Relaxed structures from a DFT study of a free-standing 0.46 nm thick (110) film of TiSi2 (Cmcm); 8 atomic layers, both faces Si-terminated and cut 0.40 Å above the next Si layer

They can include metastable forms, forms that only their symmetry keeps from distorting, and reference structures, such as a clean host or a free molecule. Many lattices were held, and may come from another functional.

A film (6 Si and 2 Ti atoms), relaxed in PBEsol:
8
Lattice="3.5661 0 0 0 6.9892 0 0 0 18.8" pbc="T T F"
Si 2.675 6.839 7.518
Si 0.892 5.362 7.982
Si 2.675 3.315 8.585
Ti 0.892 1.25 8.827
Ti 2.675 5.74 9.973
Si 0.892 3.674 10.215
Si 2.675 1.628 10.818
Si 0.892 0.151 11.282

A film (6 Si and 2 Ti atoms), relaxed in r2SCAN:
8
Lattice="3.5661 0 0 0 6.9892 0 0 0 18.8" pbc="T T F"
Si 2.675 6.814 7.498
Si 0.892 5.37 7.96
Si 2.675 3.311 8.604
Ti 0.892 1.243 8.815
Ti 2.675 5.746 9.985
Si 0.892 3.678 10.196
Si 2.675 1.62 10.84
Si 0.892 0.175 11.302
